Relaxed structures from a DFT study of AlHF2 adsorbed on W(110)

They can include metastable forms and reference structures, such as a clean host or a free molecule. Learned potentials proposed many of the starting structures, and made any amorphous part.

A slab (AlF2HW64), relaxed in rev-vdW-DF2 with the first 32 atoms held:
68
Lattice="10.9878 0 0 -3.6626 10.3594 0 0 0 22.5" pbc="T T F"
W 0 0 6
W 2.747 0 6
W 5.494 0 6
W 8.241 0 6
W -0.916 2.59 6
W 1.831 2.59 6
W 4.578 2.59 6
W 7.325 2.59 6
W -1.831 5.18 6
W 0.916 5.18 6
W 3.663 5.18 6
W 6.41 5.18 6
W -2.747 7.769 6
W 0 7.769 6
W 2.747 7.769 6
W 5.494 7.769 6
W 0.916 1.295 8.243
W 3.663 1.295 8.243
W 6.41 1.295 8.243
W 9.156 1.295 8.243
W 0 3.885 8.243
W 2.747 3.885 8.243
W 5.494 3.885 8.243
W 8.241 3.885 8.243
W -0.916 6.475 8.243
W 1.831 6.475 8.243
W 4.578 6.475 8.243
W 7.325 6.475 8.243
W -1.831 9.064 8.243
W 0.916 9.064 8.243
W 3.663 9.064 8.243
W 6.41 9.064 8.243
W 0.005 0.017 10.465
W -0.919 2.596 10.483
W 1.829 2.588 10.491
W 4.58 2.588 10.492
W 7.325 2.587 10.487
W 0.912 5.18 10.486
W 3.652 5.168 10.469
W 6.409 5.178 10.497
W 9.144 5.189 10.494
W 0 7.769 10.487
W 2.745 7.77 10.489
W 5.5 7.757 10.486
W 8.23 7.772 10.504
W -0.91 10.357 10.491
W 1.837 10.355 10.493
W 4.585 10.352 10.492
W 0.922 1.307 12.634
W 4.541 6.439 12.636
W -1.803 9.076 12.646
W 3.669 1.301 12.662
W 6.412 1.284 12.66
W 9.152 1.313 12.652
W -0.001 3.892 12.653
W 2.754 3.898 12.652
W 5.488 3.872 12.661
W 8.242 3.864 12.651
W 7.353 6.428 12.75
W -0.906 6.482 12.651
W 1.825 6.482 12.662
W 3.66 9.049 12.679
W 0.923 9.066 12.663
W 6.423 9.116 12.702
H 6.733 9.123 14.499
Al 5.736 7.668 14.844
F 7.16 6.583 14.943
F 5.048 7.841 16.344

A slab (AlF2HW64), relaxed in rev-vdW-DF2 with the first 32 atoms held:
68
Lattice="10.9878 0 0 -3.6626 10.3594 0 0 0 22.5" pbc="T T F"
W 0 0 6
W 2.747 0 6
W 5.494 0 6
W 8.241 0 6
W -0.916 2.59 6
W 1.831 2.59 6
W 4.578 2.59 6
W 7.325 2.59 6
W -1.831 5.18 6
W 0.916 5.18 6
W 3.663 5.18 6
W 6.41 5.18 6
W -2.747 7.769 6
W 0 7.769 6
W 2.747 7.769 6
W 5.494 7.769 6
W 0.916 1.295 8.243
W 3.663 1.295 8.243
W 6.41 1.295 8.243
W 9.156 1.295 8.243
W 0 3.885 8.243
W 2.747 3.885 8.243
W 5.494 3.885 8.243
W 8.241 3.885 8.243
W -0.916 6.475 8.243
W 1.831 6.475 8.243
W 4.578 6.475 8.243
W 7.325 6.475 8.243
W -1.831 9.064 8.243
W 0.916 9.064 8.243
W 3.663 9.064 8.243
W 6.41 9.064 8.243
W 2.749 0.004 10.488
W 5.497 0.002 10.489
W -0.916 2.589 10.484
W 1.83 2.592 10.491
W 4.577 2.59 10.492
W 7.326 2.584 10.488
W 0.915 5.183 10.487
W 3.657 5.183 10.494
W 6.405 5.17 10.473
W 9.144 5.175 10.483
W -2.733 7.772 10.489
W -0.001 7.782 10.486
W 2.747 7.769 10.484
W 5.502 7.761 10.497
W -3.655 10.353 10.497
W 4.581 10.358 10.483
W 0.919 1.315 12.645
W 5.495 3.888 12.646
W 0.919 9.059 12.643
W 6.377 9.081 12.635
W 3.668 1.307 12.653
W 6.414 1.295 12.652
W 9.159 1.298 12.657
W -0.001 3.887 12.657
W 2.745 3.887 12.659
W 8.248 3.885 12.653
W -0.92 6.452 12.657
W 1.816 6.472 12.664
W 4.56 6.473 12.653
W 7.323 6.479 12.748
W -1.825 9.079 12.732
W 3.657 9.063 12.652
H 6.942 6.897 14.497
Al -2.293 7.188 14.941
F -2.126 8.96 14.944
F -2.062 6.622 16.483

A slab (AlF2HW64), relaxed in rev-vdW-DF2 with the first 32 atoms held:
68
Lattice="10.9878 0 0 -3.6626 10.3594 0 0 0 22.5" pbc="T T F"
W 0 0 6
W 2.747 0 6
W 5.494 0 6
W 8.241 0 6
W -0.916 2.59 6
W 1.831 2.59 6
W 4.578 2.59 6
W 7.325 2.59 6
W -1.831 5.18 6
W 0.916 5.18 6
W 3.663 5.18 6
W 6.41 5.18 6
W -2.747 7.769 6
W 0 7.769 6
W 2.747 7.769 6
W 5.494 7.769 6
W 0.916 1.295 8.243
W 3.663 1.295 8.243
W 6.41 1.295 8.243
W 9.156 1.295 8.243
W 0 3.885 8.243
W 2.747 3.885 8.243
W 5.494 3.885 8.243
W 8.241 3.885 8.243
W -0.916 6.475 8.243
W 1.831 6.475 8.243
W 4.578 6.475 8.243
W 7.325 6.475 8.243
W -1.831 9.064 8.243
W 0.916 9.064 8.243
W 3.663 9.064 8.243
W 6.41 9.064 8.243
W 2.735 0.01 10.495
W 5.489 0.001 10.491
W 8.237 -0.001 10.491
W -0.909 2.578 10.489
W 1.816 2.591 10.499
W 4.577 2.593 10.49
W 7.321 2.593 10.488
W -1.82 5.172 10.495
W 0.929 5.192 10.471
W 3.679 5.189 10.469
W 6.415 5.178 10.487
W -2.746 7.764 10.484
W -0.002 7.773 10.487
W 2.746 7.773 10.491
W 5.497 7.773 10.492
W 7.325 10.352 10.484
W 9.135 1.282 12.628
W 4.57 6.458 12.647
W -1.832 9.044 12.647
W 6.4 9.049 12.645
W 0.907 1.256 12.732
W 3.674 1.313 12.659
W 6.402 1.292 12.656
W -0.014 3.915 12.731
W 2.772 3.9 12.651
W 5.493 3.88 12.668
W 8.226 3.882 12.66
W -0.923 6.488 12.656
W 1.825 6.482 12.651
W 7.324 6.469 12.655
W 0.912 9.07 12.658
W 3.658 9.059 12.663
H -0.289 3.868 14.537
F 0.959 1.446 14.933
Al 1.367 3.183 14.913
F 1.785 3.675 16.442

A slab (AlF2HW64), relaxed in rev-vdW-DF2 with the first 32 atoms held:
68
Lattice="10.9878 0 0 -3.6626 10.3594 0 0 0 22.5" pbc="T T F"
W 0 0 6
W 2.747 0 6
W 5.494 0 6
W 8.241 0 6
W -0.916 2.59 6
W 1.831 2.59 6
W 4.578 2.59 6
W 7.325 2.59 6
W -1.831 5.18 6
W 0.916 5.18 6
W 3.663 5.18 6
W 6.41 5.18 6
W -2.747 7.769 6
W 0 7.769 6
W 2.747 7.769 6
W 5.494 7.769 6
W 0.916 1.295 8.243
W 3.663 1.295 8.243
W 6.41 1.295 8.243
W 9.156 1.295 8.243
W 0 3.885 8.243
W 2.747 3.885 8.243
W 5.494 3.885 8.243
W 8.241 3.885 8.243
W -0.916 6.475 8.243
W 1.831 6.475 8.243
W 4.578 6.475 8.243
W 7.325 6.475 8.243
W -1.831 9.064 8.243
W 0.916 9.064 8.243
W 3.663 9.064 8.243
W 6.41 9.064 8.243
W 5.494 0.009 10.495
W 8.233 0.005 10.497
W -0.913 2.59 10.491
W 1.837 2.587 10.49
W 4.588 2.59 10.485
W 7.331 2.597 10.482
W -1.831 5.179 10.492
W 0.92 5.175 10.491
W 3.664 5.178 10.482
W 6.411 5.185 10.487
W -0.01 7.761 10.472
W 2.741 7.771 10.496
W 5.489 7.776 10.489
W 8.235 7.77 10.49
W -0.92 10.346 10.484
W 7.323 10.358 10.485
W 9.176 1.299 12.644
W 5.487 3.893 12.642
W 8.257 3.901 12.647
W 1.834 6.443 12.648
W -0.91 6.488 12.647
W 0.916 1.294 12.657
W 3.644 1.277 12.675
W 6.428 1.337 12.707
W 0.002 3.886 12.66
W 2.753 3.863 12.666
W 4.576 6.459 12.653
W 7.324 6.48 12.653
W 3.663 9.02 12.673
W -1.829 9.076 12.657
W 0.927 9.072 12.719
W 6.396 9.065 12.66
H 2.137 8.87 14.125
Al 4.853 0.249 14.931
F 6.43 1.062 14.928
F 4.379 0.009 16.501
